Relaxed point defects in GaInN2 (C222)

Each is one defect in a periodic cell, named by the atoms that it adds and removes. Nearby atoms may have rearranged, and its site needn't be the most stable one. Unless it was free, the lattice is the bulk crystal's, which may come from another functional.

In in place of one N atom (Ga78In79N155, charge +2), loosely relaxed in r2SCAN:
312
Lattice="0 0 9.4904 -14.2358 0 0 -7.1179 -30.8288 0" pbc="T T T"
Ga -18.986 -28.607 0.001
Ga -14.239 -28.609 0.003
Ga -9.495 -28.609 0.003
In -16.617 -26.392 0.002
In -11.87 -26.39 0.003
In -7.126 -26.39 0
Ga -18.982 -24.161 0.004
Ga -14.249 -24.174 0.001
Ga -9.51 -24.158 0.002
Ga -11.919 -21.945 0.002
In -16.668 -16.739 0.036
In -9.423 -14.09 0.037
Ga -14.178 -8.884 0.004
Ga -11.852 -6.653 0.001
Ga -7.116 -6.668 0.006
Ga -2.352 -6.67 0.003
In -14.231 -4.439 0.003
In -9.484 -4.438 0.002
In -4.738 -4.439 0.001
Ga -11.862 -2.221 0.004
Ga -7.116 -2.223 0.002
Ga -2.371 -2.221 0.003
Ga -9.492 -0.001 0.002
Ga -4.747 -0.002 0.003
Ga -0.002 0.001 0.003
In -5.942 -15.42 0.475
N -10.762 -29.65 1.107
N -20.255 -29.646 1.107
N -15.508 -29.649 1.107
N -17.703 -23.103 1.099
N -12.991 -23.125 1.105
N -8.239 -23.097 1.103
N -15.476 -20.751 1.095
N -6.02 -20.759 1.11
N -10.62 -10.076 1.097
N -5.841 -10.069 1.113
N -13.109 -7.702 1.107
N -8.396 -7.726 1.1
N -3.624 -7.73 1.104
N -10.594 -1.18 1.107
N -5.847 -1.184 1.107
N -1.104 -1.179 1.107
N -10.848 -20.801 1.16
N -17.763 -18.173 1.176
N -13.057 -18.056 1.187
N -15.432 -15.409 1.161
N -10.659 -15.417 1.163
N -13.035 -12.771 1.188
N -8.33 -12.654 1.18
N -15.25 -10.028 1.16
N -17.885 -27.561 1.272
N -13.138 -27.56 1.274
N -8.394 -27.558 1.273
N -15.348 -25.204 1.272
N -10.606 -25.193 1.276
N -5.854 -25.198 1.266
N -8.516 -18.324 1.32
N -3.347 -12.508 1.32
N -15.494 -5.634 1.276
N -10.752 -5.625 1.273
N -6.01 -5.63 1.267
N -12.963 -3.269 1.274
N -8.217 -3.269 1.274
N -3.471 -3.271 1.274
Ga -16.614 -28.609 2.375
Ga -11.867 -28.609 2.374
Ga -7.122 -28.605 2.376
Ga -18.985 -26.385 2.372
Ga -14.244 -26.39 2.376
Ga -9.501 -26.386 2.373
Ga -16.604 -24.16 2.375
Ga -11.884 -24.169 2.379
Ga -7.13 -24.168 2.362
In -18.973 -21.959 2.379
In -9.528 -21.972 2.391
In -14.226 -21.938 2.381
In -16.559 -19.456 2.385
In -7.138 -19.537 2.445
In -11.882 -19.386 2.393
In -4.759 -16.971 2.396
In -14.226 -16.723 2.373
In -9.487 -16.73 2.367
In -16.605 -14.099 2.368
In -11.867 -14.105 2.375
In -7.096 -13.853 2.398
In -14.214 -11.442 2.392
In -9.535 -11.37 2.386
In -4.719 -11.29 2.447
In -11.873 -8.889 2.381
In -7.125 -8.869 2.381
In -2.334 -8.856 2.391
Ga -14.217 -6.66 2.38
Ga -9.496 -6.67 2.376
Ga -4.735 -6.661 2.363
Ga -11.856 -4.44 2.376
Ga -7.116 -4.445 2.374
Ga -2.365 -4.443 2.374
Ga -14.235 -2.221 2.375
Ga -9.489 -2.221 2.375
Ga -4.744 -2.224 2.377
In -11.866 0.001 2.375
In -7.119 -0.002 2.375
In -2.374 0 2.378
N -20.089 -27.553 3.479
N -15.343 -27.564 3.478
N -10.6 -27.559 3.478
N -17.876 -25.199 3.471
N -13.146 -25.203 3.483
N -8.401 -25.195 3.474
N -15.417 -18.054 3.545
N -3.645 -15.456 3.465
N -8.21 -15.373 3.463
N -10.676 -12.773 3.546
N -12.955 -5.625 3.483
N -8.223 -5.631 3.473
N -3.464 -5.635 3.475
N -10.758 -3.265 3.479
N -6.012 -3.276 3.48
N -1.266 -3.27 3.479
N -12.968 -29.65 3.646
N -17.716 -29.648 3.647
N -8.223 -29.646 3.647
N -15.503 -23.1 3.645
N -6.02 -23.13 3.627
N -17.703 -20.751 3.635
N -5.963 -18.177 3.612
N -10.679 -18.038 3.567
N -13.047 -15.414 3.607
N -15.415 -12.79 3.568
N -5.892 -12.65 3.615
N -8.392 -10.077 3.638
N -10.595 -7.729 3.647
N -5.843 -7.699 3.629
N -13.134 -1.18 3.646
N -8.387 -1.182 3.647
N -3.642 -1.182 3.647
N -10.796 -23.115 3.663
N -8.277 -20.798 3.693
N -12.986 -20.714 3.651
N -13.111 -10.114 3.652
N -3.583 -10.029 3.695
N -15.303 -7.715 3.665
Ga -18.986 -28.605 4.747
Ga -14.24 -28.611 4.747
Ga -9.494 -28.605 4.748
In -16.61 -26.391 4.746
In -11.875 -26.395 4.749
In -7.124 -26.381 4.747
Ga -18.976 -24.169 4.741
Ga -14.241 -24.159 4.749
Ga -9.516 -24.177 4.748
Ga -7.133 -21.994 4.735
Ga -16.597 -21.925 4.749
In -9.527 -19.406 4.738
In -16.641 -16.751 4.712
In -7.115 -16.752 4.711
In -9.449 -14.075 4.71
In -4.738 -14.076 4.712
In -16.567 -11.422 4.74
Ga -4.729 -8.834 4.737
Ga -11.86 -6.669 4.749
Ga -7.122 -6.66 4.744
Ga -2.349 -6.654 4.749
In -14.226 -4.434 4.749
In -9.491 -4.439 4.746
In -4.74 -4.449 4.747
Ga -11.861 -2.218 4.748
Ga -7.117 -2.225 4.748
Ga -2.372 -2.224 4.748
Ga -9.492 -0.001 4.748
Ga -4.746 -0.001 4.748
Ga -0.002 0 4.748
Ga -11.884 -21.909 4.751
In -4.715 -19.468 4.786
In -14.242 -19.386 4.757
In -11.846 -16.739 4.793
In -14.249 -14.088 4.795
In -11.853 -11.441 4.758
In -7.141 -11.359 4.787
Ga -14.214 -8.92 4.752
Ga -9.5 -8.903 4.751
N -17.694 -23.119 5.835
N -5.98 -20.846 5.802
N -5.879 -9.983 5.807
N -8.404 -7.709 5.838
N -20.254 -29.647 5.851
N -15.509 -29.649 5.852
N -10.762 -29.648 5.852
N -12.978 -23.093 5.851
N -8.238 -23.134 5.853
N -15.505 -20.718 5.852
N -10.775 -20.724 5.861
N -17.806 -18.058 5.94
N -8.298 -18.072 5.921
N -5.928 -15.414 5.902
N -8.287 -12.77 5.94
N -3.559 -12.755 5.924
N -15.321 -10.103 5.864
N -10.591 -10.109 5.854
N -13.121 -7.735 5.852
N -3.626 -7.694 5.855
N -10.593 -1.18 5.853
N -5.848 -1.183 5.852
N -1.105 -1.181 5.852
N -17.883 -27.556 6.018
N -13.139 -27.566 6.02
N -8.393 -27.553 6.018
N -15.338 -25.203 6.015
N -10.613 -25.202 6.024
N -5.851 -25.19 6.018
N -13.077 -18.041 5.962
N -15.521 -15.409 5.96
N -10.571 -15.418 5.955
N -13.017 -12.786 5.964
N -15.488 -5.627 6.024
N -10.763 -5.626 6.015
N -6.012 -5.638 6.02
N -12.962 -3.263 6.02
N -8.219 -3.273 6.019
N -3.472 -3.276 6.019
In -7.161 -19.57 6.966
In -4.698 -11.261 6.972
Ga -16.614 -28.609 7.12
Ga -11.866 -28.61 7.121
Ga -7.121 -28.605 7.119
Ga -18.984 -26.382 7.119
Ga -14.241 -26.393 7.12
Ga -9.501 -26.385 7.122
Ga -16.6 -24.167 7.116
Ga -11.888 -24.164 7.119
Ga -7.129 -24.168 7.126
In -18.963 -21.99 7.121
In -9.53 -21.975 7.096
In -14.244 -21.923 7.119
In -16.608 -19.404 7.124
In -11.878 -19.389 7.111
In -4.796 -16.768 7.099
In -14.277 -16.723 7.131
In -9.405 -16.731 7.147
In -11.814 -14.104 7.129
In -7.059 -14.059 7.098
In -14.217 -11.438 7.114
In -9.486 -11.423 7.123
In -11.854 -8.904 7.12
In -2.333 -8.854 7.098
In -7.133 -8.839 7.122
Ga -14.214 -6.665 7.118
Ga -9.501 -6.662 7.117
Ga -4.736 -6.66 7.128
Ga -11.859 -4.437 7.12
Ga -7.117 -4.448 7.121
Ga -2.364 -4.444 7.123
Ga -14.236 -2.22 7.121
Ga -9.489 -2.221 7.12
Ga -4.744 -2.225 7.12
In -11.866 0 7.121
In -7.119 -0.001 7.121
In -2.374 0 7.121
In -16.689 -14.096 7.152
N -5.873 -18.311 8.119
N -5.985 -12.52 8.125
N -20.088 -27.555 8.222
N -15.345 -27.561 8.224
N -10.599 -27.56 8.226
N -17.88 -25.191 8.221
N -13.143 -25.205 8.224
N -8.402 -25.195 8.229
N -12.958 -5.623 8.223
N -8.22 -5.638 8.222
N -3.462 -5.634 8.23
N -10.756 -3.268 8.225
N -6.013 -3.274 8.223
N -1.267 -3.268 8.226
N -10.628 -18.059 8.293
N -15.465 -18.034 8.315
N -13.044 -15.414 8.29
N -15.464 -12.769 8.296
N -10.626 -12.794 8.315
N -17.715 -29.648 8.391
N -12.968 -29.65 8.392
N -8.223 -29.646 8.39
N -15.498 -23.11 8.384
N -10.792 -23.104 8.394
N -6.027 -23.107 8.396
N -17.684 -20.781 8.355
N -8.256 -20.761 8.365
N -12.981 -20.71 8.384
N -13.113 -10.118 8.386
N -3.605 -10.066 8.368
N -8.413 -10.046 8.357
N -15.305 -7.725 8.396
N -10.602 -7.716 8.385
N -5.836 -7.721 8.399
N -13.133 -1.18 8.392
N -8.387 -1.182 8.391
N -3.643 -1.182 8.391
N -8.004 -15.478 8.512
N -3.849 -15.351 8.514
In -7.336 -17.51 9.358
In -4.536 -13.337 9.374
Ga -16.587 -21.938 9.488
Ga -7.135 -21.934 9.487
In -9.646 -19.57 9.467
In -4.705 -19.51 9.479
In -14.252 -19.387 9.489
In -11.861 -16.754 9.475
In -14.229 -14.074 9.475
In -11.84 -11.442 9.488
In -16.453 -11.261 9.468
In -7.154 -11.317 9.479
Ga -9.511 -8.889 9.488
Ga -4.727 -8.895 9.489

In in place of one N atom (Ga78In79N155, charge +4), loosely relaxed in r2SCAN:
312
Lattice="0 0 9.4904 -14.2358 0 0 -7.1179 -30.8288 0" pbc="T T T"
Ga -14.24 -28.604 0
Ga -9.496 -28.604 0
In -11.87 -26.385 -0.001
Ga -9.501 -24.161 -0.001
In -16.558 -16.788 0.001
In -14.267 -14.069 0.019
In -11.896 -11.399 0.005
In -16.495 -11.288 0.001
In -7.101 -11.332 0.003
Ga -14.208 -8.877 0.004
Ga -9.493 -8.899 0.001
Ga -4.731 -8.881 0.006
Ga -11.852 -6.659 0.001
Ga -7.117 -6.652 0.009
Ga -2.363 -6.661 0.005
In -14.231 -4.435 0.002
In -9.488 -4.431 0.001
In -4.743 -4.434 0.005
Ga -11.864 -2.219 0.002
Ga -7.118 -2.22 0.002
Ga -2.372 -2.219 0.002
Ga -9.493 0.002 0.001
Ga -4.748 0.002 0.001
Ga -0.002 0.003 0
In -6.69 -14.485 0.381
N -20.255 -29.645 1.103
N -15.509 -29.646 1.103
N -10.764 -29.646 1.104
N -17.712 -23.094 1.09
N -12.983 -23.101 1.1
N -8.227 -23.092 1.099
N -10.794 -20.765 1.133
N -15.514 -20.732 1.091
N -6.016 -20.737 1.097
N -10.589 -10.114 1.096
N -5.844 -10.077 1.117
N -13.113 -7.724 1.104
N -8.392 -7.736 1.097
N -3.635 -7.733 1.11
N -10.595 -1.184 1.105
N -5.849 -1.185 1.105
N -1.105 -1.182 1.105
N -8.394 -18.151 1.245
N -17.835 -18.055 1.151
N -13.07 -18.09 1.193
N -15.437 -15.414 1.197
N -10.706 -15.446 1.154
N -8.195 -12.884 1.157
N -13.056 -12.756 1.193
N -15.287 -10.042 1.154
N -17.884 -27.553 1.268
N -13.139 -27.552 1.27
N -8.395 -27.552 1.271
N -15.348 -25.19 1.266
N -10.603 -25.184 1.271
N -5.854 -25.186 1.264
N -3.425 -12.64 1.264
N -15.497 -5.643 1.275
N -10.753 -5.638 1.271
N -6.012 -5.642 1.279
N -12.963 -3.277 1.273
N -8.218 -3.277 1.274
N -3.473 -3.277 1.274
In -11.876 -14.098 2.342
In -18.984 -30.825 2.372
In -14.238 -30.825 2.373
In -9.493 -30.824 2.374
Ga -16.614 -28.605 2.372
Ga -11.868 -28.604 2.372
Ga -7.122 -28.603 2.372
Ga -18.987 -26.382 2.368
Ga -14.244 -26.383 2.371
Ga -9.5 -26.381 2.372
Ga -16.613 -24.16 2.367
Ga -11.879 -24.162 2.374
Ga -7.126 -24.165 2.367
In -18.984 -21.962 2.366
In -9.509 -21.969 2.381
In -14.248 -21.945 2.367
In -7.135 -19.489 2.387
In -16.611 -19.429 2.35
In -11.882 -19.427 2.383
In -9.541 -16.751 2.366
In -4.749 -16.791 2.362
In -14.217 -16.749 2.371
In -16.56 -14.087 2.416
In -14.223 -11.407 2.398
In -9.5 -11.388 2.368
In -4.73 -11.359 2.379
In -11.859 -8.879 2.374
In -2.36 -8.854 2.397
In -7.113 -8.847 2.375
Ga -14.224 -6.66 2.378
Ga -9.493 -6.662 2.374
Ga -4.739 -6.661 2.379
Ga -11.859 -4.441 2.374
Ga -7.117 -4.442 2.378
Ga -2.368 -4.443 2.375
Ga -14.237 -2.219 2.373
Ga -9.49 -2.218 2.374
Ga -4.745 -2.22 2.375
In -7.368 -13.857 2.93
N -20.089 -27.55 3.474
N -15.344 -27.555 3.474
N -10.6 -27.551 3.476
N -17.883 -25.188 3.469
N -13.145 -25.189 3.476
N -8.396 -25.186 3.473
N -15.42 -18.081 3.509
N -5.963 -18.067 3.507
N -3.616 -15.413 3.493
N -10.671 -12.762 3.51
N -12.959 -5.638 3.48
N -8.219 -5.646 3.478
N -3.471 -5.641 3.481
N -10.758 -3.276 3.477
N -6.015 -3.277 3.479
N -1.269 -3.277 3.477
N -17.715 -29.646 3.643
N -12.969 -29.647 3.643
N -8.224 -29.645 3.644
N -15.518 -23.091 3.638
N -6.024 -23.102 3.634
N -17.725 -20.726 3.613
N -12.986 -20.736 3.637
N -10.671 -18.077 3.56
N -12.998 -15.432 3.55
N -15.417 -12.749 3.585
N -13.113 -10.091 3.644
N -8.378 -10.091 3.616
N -10.588 -7.736 3.643
N -13.134 -1.184 3.644
N -8.388 -1.183 3.644
N -3.643 -1.184 3.645
N -10.78 -23.101 3.652
N -8.249 -20.749 3.655
N -8.415 -15.453 3.672
N -5.882 -12.655 3.656
N -3.628 -10.083 3.658
N -15.32 -7.724 3.66
N -5.839 -7.736 3.658
Ga -18.986 -28.604 4.743
Ga -14.239 -28.605 4.745
Ga -9.496 -28.603 4.746
In -16.614 -26.388 4.741
In -11.872 -26.385 4.744
In -7.125 -26.386 4.744
Ga -18.984 -24.165 4.739
Ga -14.247 -24.158 4.741
Ga -9.502 -24.165 4.744
Ga -7.127 -21.951 4.733
Ga -16.615 -21.921 4.734
Ga -11.879 -21.924 4.744
In -14.253 -19.427 4.73
In -9.511 -19.432 4.75
In -4.742 -19.426 4.723
In -16.619 -16.787 4.68
In -14.163 -14.072 4.695
In -11.855 -11.401 4.739
Ga -9.498 -8.896 4.745
Ga -11.862 -6.664 4.746
In -14.231 -4.433 4.747
In -9.49 -4.436 4.747
In -4.744 -4.434 4.749
Ga -11.862 -2.218 4.747
Ga -7.12 -2.219 4.747
Ga -2.372 -2.219 4.746
Ga -9.493 0.002 4.746
Ga -4.748 0.002 4.746
Ga -0.002 0.002 4.745
In -11.874 -16.793 4.76
In -7.133 -16.813 4.756
In -9.677 -14.078 4.846
In -4.684 -14.069 4.751
In -16.595 -11.393 4.754
In -7.123 -11.29 4.812
Ga -14.226 -8.901 4.751
Ga -4.727 -8.883 4.757
Ga -7.116 -6.661 4.75
Ga -2.361 -6.653 4.751
N -20.254 -29.645 5.848
N -15.509 -29.646 5.849
N -10.764 -29.646 5.849
N -17.709 -23.098 5.83
N -12.974 -23.094 5.843
N -8.224 -23.1 5.844
N -5.994 -20.756 5.81
N -15.511 -20.732 5.839
N -15.374 -15.456 5.8
N -10.589 -10.098 5.848
N -13.129 -7.734 5.848
N -8.391 -7.738 5.843
N -1.105 -1.184 5.85
N -10.764 -20.737 5.856
N -17.807 -18.065 5.901
N -13.07 -18.091 5.934
N -5.911 -15.433 5.863
N -13.029 -12.751 5.93
N -8.325 -12.743 5.884
N -15.34 -10.089 5.861
N -5.838 -10.059 5.915
N -3.637 -7.722 5.854
N -10.594 -1.183 5.85
N -5.85 -1.185 5.851
N -17.884 -27.552 6.014
N -13.139 -27.553 6.015
N -8.394 -27.551 6.016
N -15.344 -25.189 6.01
N -10.603 -25.187 6.017
N -5.854 -25.185 6.012
N -8.313 -18.081 5.974
N -10.732 -15.442 6.028
N -3.545 -12.757 5.976
N -15.497 -5.637 6.022
N -10.758 -5.644 6.016
N -6.013 -5.644 6.02
N -12.963 -3.276 6.019
N -8.22 -3.278 6.018
N -3.473 -3.278 6.019
In -7.113 -14.088 6.928
In -16.45 -14.105 6.964
In -18.984 -30.825 7.118
In -14.238 -30.824 7.118
In -9.493 -30.825 7.118
Ga -16.614 -28.605 7.117
Ga -11.868 -28.604 7.117
Ga -7.122 -28.604 7.117
Ga -18.986 -26.382 7.115
Ga -14.243 -26.383 7.116
Ga -9.499 -26.381 7.118
Ga -16.61 -24.162 7.11
Ga -11.878 -24.161 7.116
Ga -7.125 -24.164 7.116
In -18.978 -21.967 7.102
In -9.511 -21.968 7.109
In -14.248 -21.945 7.108
In -7.128 -19.512 7.061
In -16.615 -19.425 7.093
In -11.881 -19.434 7.108
In -14.255 -16.769 7.089
In -9.513 -16.77 7.126
In -4.72 -16.739 7.081
In -14.228 -11.405 7.105
In -9.507 -11.4 7.121
In -4.71 -11.377 7.114
In -11.861 -8.879 7.115
In -2.357 -8.858 7.115
In -7.123 -8.83 7.146
Ga -14.225 -6.661 7.119
Ga -9.495 -6.664 7.119
Ga -4.738 -6.655 7.124
Ga -11.86 -4.442 7.119
Ga -7.118 -4.443 7.12
Ga -2.368 -4.441 7.122
Ga -14.236 -2.219 7.119
Ga -9.49 -2.218 7.118
Ga -4.746 -2.22 7.12
In -11.953 -14.092 7.168
N -20.088 -27.551 8.219
N -15.344 -27.553 8.219
N -10.599 -27.552 8.221
N -17.884 -25.185 8.214
N -13.142 -25.189 8.22
N -8.395 -25.185 8.221
N -5.858 -18.147 8.204
N -17.681 -15.443 8.214
N -12.959 -5.641 8.224
N -8.221 -5.645 8.222
N -3.47 -5.639 8.228
N -10.759 -3.276 8.221
N -6.015 -3.28 8.224
N -1.268 -3.276 8.224
N -15.42 -18.089 8.275
N -10.67 -18.079 8.307
N -13.118 -15.429 8.325
N -15.462 -12.759 8.292
N -10.713 -12.739 8.277
N -17.715 -29.647 8.388
N -12.969 -29.646 8.389
N -8.224 -29.645 8.389
N -15.512 -23.097 8.381
N -10.776 -23.098 8.393
N -6.025 -23.09 8.383
N -17.708 -20.749 8.353
N -12.976 -20.738 8.378
N -8.24 -20.739 8.38
N -8.182 -15.368 8.394
N -5.954 -12.885 8.378
N -13.132 -10.092 8.377
N -8.38 -10.104 8.376
N -3.629 -10.092 8.396
N -15.327 -7.73 8.398
N -10.586 -7.743 8.39
N -5.836 -7.721 8.408
N -13.134 -1.183 8.389
N -8.388 -1.184 8.389
N -3.643 -1.184 8.389
In -4.132 -13.798 9.228
In -7.264 -17.176 9.334
Ga -18.986 -28.605 9.489
In -16.616 -26.387 9.487
In -7.125 -26.388 9.488
Ga -18.985 -24.161 9.485
Ga -14.248 -24.164 9.486
Ga -16.608 -21.934 9.478
Ga -11.89 -21.941 9.489
Ga -7.128 -21.935 9.486
In -9.572 -19.503 9.48
In -4.718 -19.48 9.478
In -14.241 -19.434 9.479
In -11.917 -16.792 9.469
In -9.646 -14.076 9.471

In in place of one N atom (Ga78In79N155, charge +1, atomic moments summing to 0.7 μB), loosely relaxed in r2SCAN:
312
Lattice="0 0 9.4904 -14.2358 0 0 -7.1179 -30.8288 0" pbc="T T T"
Ga -18.986 -28.605 0.001
Ga -14.239 -28.606 0.002
Ga -9.496 -28.607 0.002
In -16.618 -26.388 0.002
In -11.871 -26.386 0.002
In -7.128 -26.387 0.001
Ga -18.984 -24.161 0.004
Ga -14.25 -24.172 0.001
Ga -9.511 -24.158 0.002
Ga -11.918 -21.947 0.003
In -14.253 -19.392 0
In -16.664 -16.743 0.036
In -9.431 -14.09 0.034
Ga -14.177 -8.881 0.004
Ga -11.851 -6.654 0.001
Ga -7.116 -6.669 0.005
Ga -2.351 -6.67 0.003
In -14.229 -4.441 0.002
In -9.483 -4.441 0.002
In -4.737 -4.442 0.001
Ga -11.86 -2.222 0.002
Ga -7.115 -2.224 0.001
Ga -2.37 -2.222 0.002
Ga -9.491 0 0.001
Ga -4.746 -0.002 0.002
Ga -0.001 0.001 0.002
In -5.91 -15.426 0.486
N -10.763 -29.65 1.106
N -20.254 -29.646 1.106
N -15.508 -29.649 1.106
N -17.706 -23.11 1.1
N -12.992 -23.131 1.106
N -8.241 -23.106 1.104
N -15.48 -20.759 1.097
N -6.021 -20.768 1.11
N -10.618 -10.071 1.099
N -5.84 -10.064 1.112
N -13.107 -7.696 1.107
N -8.394 -7.721 1.1
N -3.623 -7.723 1.105
N -10.592 -1.179 1.106
N -5.846 -1.183 1.106
N -1.103 -1.179 1.106
N -10.847 -20.807 1.156
N -17.764 -18.176 1.183
N -13.061 -18.063 1.188
N -15.432 -15.408 1.161
N -10.664 -15.418 1.17
N -13.034 -12.765 1.191
N -8.329 -12.656 1.183
N -15.249 -10.02 1.158
N -17.885 -27.562 1.273
N -13.138 -27.561 1.273
N -8.395 -27.56 1.273
N -15.349 -25.207 1.273
N -10.607 -25.198 1.275
N -5.855 -25.202 1.267
N -8.509 -18.324 1.315
N -3.346 -12.504 1.314
N -15.493 -5.629 1.276
N -10.751 -5.622 1.274
N -6.01 -5.627 1.267
N -12.962 -3.267 1.274
N -8.215 -3.268 1.273
N -3.47 -3.269 1.273
Ga -16.614 -28.607 2.375
Ga -11.867 -28.607 2.374
Ga -7.122 -28.603 2.375
Ga -18.987 -26.383 2.373
Ga -14.245 -26.388 2.375
Ga -9.502 -26.386 2.373
Ga -16.606 -24.16 2.375
Ga -11.885 -24.168 2.378
Ga -7.132 -24.168 2.363
In -18.976 -21.958 2.38
In -9.528 -21.97 2.389
In -14.229 -21.938 2.38
In -16.562 -19.457 2.389
In -7.138 -19.533 2.443
In -11.884 -19.39 2.39
In -4.753 -16.963 2.411
In -14.231 -16.724 2.373
In -9.488 -16.734 2.369
In -16.603 -14.096 2.37
In -11.869 -14.106 2.379
In -7.093 -13.866 2.399
In -14.212 -11.438 2.392
In -9.532 -11.374 2.386
In -4.718 -11.295 2.444
In -11.87 -8.89 2.38
In -7.123 -8.872 2.38
In -2.334 -8.857 2.39
Ga -14.216 -6.66 2.379
Ga -9.494 -6.671 2.376
Ga -4.735 -6.661 2.364
Ga -11.855 -4.44 2.376
Ga -7.115 -4.447 2.374
Ga -2.363 -4.443 2.373
Ga -14.234 -2.222 2.374
Ga -9.487 -2.222 2.374
Ga -4.742 -2.225 2.376
In -11.865 0.001 2.374
In -7.118 -0.001 2.374
In -2.373 0.001 2.376
N -20.09 -27.555 3.48
N -15.344 -27.564 3.478
N -10.601 -27.56 3.479
N -17.878 -25.202 3.472
N -13.147 -25.206 3.483
N -8.403 -25.2 3.474
N -15.417 -18.062 3.547
N -3.629 -15.453 3.481
N -8.217 -15.375 3.472
N -10.677 -12.767 3.547
N -12.953 -5.622 3.482
N -8.221 -5.629 3.474
N -3.462 -5.63 3.474
N -10.755 -3.264 3.479
N -6.01 -3.274 3.479
N -1.265 -3.268 3.479
N -17.715 -29.648 3.646
N -12.968 -29.65 3.645
N -8.223 -29.647 3.646
N -15.505 -23.106 3.645
N -6.022 -23.137 3.628
N -17.707 -20.759 3.638
N -12.987 -20.724 3.65
N -5.963 -18.182 3.616
N -10.682 -18.047 3.564
N -13.054 -15.414 3.604
N -15.413 -12.78 3.568
N -5.891 -12.65 3.614
N -8.391 -10.072 3.638
N -10.594 -7.723 3.646
N -5.842 -7.693 3.629
N -13.132 -1.179 3.645
N -8.385 -1.181 3.646
N -3.641 -1.181 3.646
N -10.796 -23.121 3.661
N -8.276 -20.804 3.689
N -13.11 -10.104 3.652
N -3.584 -10.024 3.692
N -15.302 -7.708 3.663
Ga -18.985 -28.604 4.747
Ga -14.24 -28.609 4.747
Ga -9.495 -28.604 4.748
In -16.611 -26.387 4.746
In -11.876 -26.391 4.748
In -7.126 -26.378 4.747
Ga -18.978 -24.167 4.742
Ga -14.243 -24.159 4.749
Ga -9.517 -24.176 4.747
Ga -7.136 -21.994 4.735
Ga -11.886 -21.912 4.749
In -9.529 -19.409 4.737
In -16.633 -16.753 4.723
In -7.119 -16.754 4.718
In -9.454 -14.075 4.715
In -4.735 -14.077 4.719
In -16.566 -11.419 4.739
Ga -9.498 -8.903 4.75
Ga -4.727 -8.834 4.736
Ga -11.858 -6.67 4.749
Ga -7.12 -6.662 4.745
Ga -2.347 -6.654 4.748
In -4.739 -4.451 4.747
In -14.224 -4.437 4.748
In -9.489 -4.443 4.746
Ga -11.859 -2.22 4.747
Ga -7.115 -2.226 4.747
Ga -2.371 -2.224 4.747
Ga -9.491 0 4.747
Ga -4.746 -0.001 4.747
Ga -0.001 0.001 4.747
Ga -16.6 -21.927 4.75
In -4.718 -19.469 4.789
In -14.243 -19.39 4.757
In -11.853 -16.743 4.786
In -14.248 -14.087 4.793
In -11.852 -11.439 4.757
In -7.139 -11.362 4.786
Ga -14.212 -8.916 4.752
N -17.697 -23.124 5.838
N -5.986 -20.851 5.804
N -5.876 -9.978 5.805
N -8.402 -7.706 5.839
N -20.254 -29.647 5.851
N -15.509 -29.649 5.852
N -10.762 -29.649 5.851
N -12.98 -23.1 5.851
N -8.24 -23.14 5.852
N -15.507 -20.727 5.852
N -10.779 -20.734 5.859
N -17.806 -18.064 5.943
N -8.307 -18.079 5.922
N -10.587 -15.418 5.945
N -5.929 -15.414 5.904
N -8.286 -12.765 5.94
N -3.553 -12.748 5.926
N -15.319 -10.094 5.862
N -10.59 -10.102 5.854
N -13.119 -7.728 5.853
N -3.625 -7.688 5.854
N -10.592 -1.179 5.852
N -5.847 -1.182 5.851
N -1.103 -1.18 5.851
N -17.883 -27.558 6.018
N -13.14 -27.567 6.019
N -8.394 -27.555 6.018
N -15.339 -25.206 6.016
N -10.614 -25.205 6.023
N -5.853 -25.195 6.018
N -13.078 -18.05 5.961
N -15.51 -15.409 5.964
N -13.017 -12.778 5.962
N -15.487 -5.623 6.023
N -10.761 -5.623 6.016
N -6.011 -5.634 6.02
N -12.96 -3.262 6.019
N -8.218 -3.272 6.018
N -3.471 -3.274 6.018
In -7.166 -19.568 6.971
In -4.695 -11.259 6.973
Ga -16.614 -28.607 7.12
Ga -11.867 -28.608 7.12
Ga -7.121 -28.603 7.118
Ga -18.985 -26.381 7.119
Ga -14.242 -26.391 7.12
Ga -9.502 -26.384 7.122
Ga -16.602 -24.166 7.117
Ga -11.89 -24.164 7.119
Ga -7.13 -24.167 7.125
In -18.967 -21.984 7.122
In -9.532 -21.974 7.096
In -14.246 -21.924 7.119
In -16.61 -19.407 7.125
In -11.881 -19.394 7.113
In -4.798 -16.769 7.103
In -14.271 -16.726 7.135
In -9.419 -16.728 7.144
In -11.817 -14.104 7.128
In -7.064 -14.062 7.107
In -14.214 -11.434 7.113
In -9.486 -11.425 7.123
In -11.852 -8.904 7.119
In -2.331 -8.853 7.098
In -7.133 -8.845 7.123
Ga -14.212 -6.665 7.119
Ga -9.499 -6.664 7.117
Ga -4.735 -6.662 7.128
Ga -11.857 -4.437 7.119
Ga -7.116 -4.449 7.12
Ga -2.363 -4.444 7.122
Ga -14.234 -2.221 7.12
Ga -9.487 -2.222 7.119
Ga -4.743 -2.225 7.119
In -11.865 0.001 7.12
In -7.118 0 7.119
In -2.373 0.001 7.12
In -16.68 -14.095 7.152
N -5.876 -18.318 8.121
N -5.985 -12.509 8.121
N -20.089 -27.557 8.222
N -15.346 -27.562 8.224
N -10.6 -27.562 8.225
N -17.882 -25.196 8.222
N -13.145 -25.208 8.224
N -8.404 -25.199 8.228
N -12.956 -5.619 8.223
N -8.219 -5.634 8.222
N -3.461 -5.63 8.229
N -10.754 -3.266 8.224
N -6.012 -3.272 8.222
N -1.265 -3.266 8.225
N -10.638 -18.068 8.292
N -15.461 -18.044 8.314
N -13.043 -15.413 8.294
N -15.457 -12.759 8.295
N -10.635 -12.785 8.314
N -17.715 -29.648 8.391
N -12.968 -29.65 8.392
N -8.223 -29.647 8.39
N -15.501 -23.117 8.385
N -10.794 -23.112 8.394
N -6.028 -23.114 8.396
N -17.686 -20.787 8.359
N -8.26 -20.772 8.365
N -12.983 -20.722 8.385
N -13.113 -10.106 8.386
N -3.602 -10.055 8.368
N -8.413 -10.042 8.359
N -15.304 -7.717 8.396
N -10.6 -7.71 8.386
N -5.836 -7.716 8.398
N -13.132 -1.18 8.391
N -8.386 -1.181 8.39
N -3.642 -1.181 8.39
N -8.039 -15.474 8.494
N -3.831 -15.353 8.505
In -7.341 -17.479 9.35
In -4.529 -13.337 9.359
Ga -16.59 -21.94 9.489
Ga -7.137 -21.936 9.487
In -9.643 -19.566 9.466
In -4.708 -19.506 9.481
In -11.861 -16.755 9.479
In -14.227 -14.072 9.477
In -11.843 -11.439 9.489
In -16.451 -11.26 9.467
In -7.155 -11.321 9.481
Ga -9.511 -8.889 9.489
Ga -4.726 -8.894 9.489
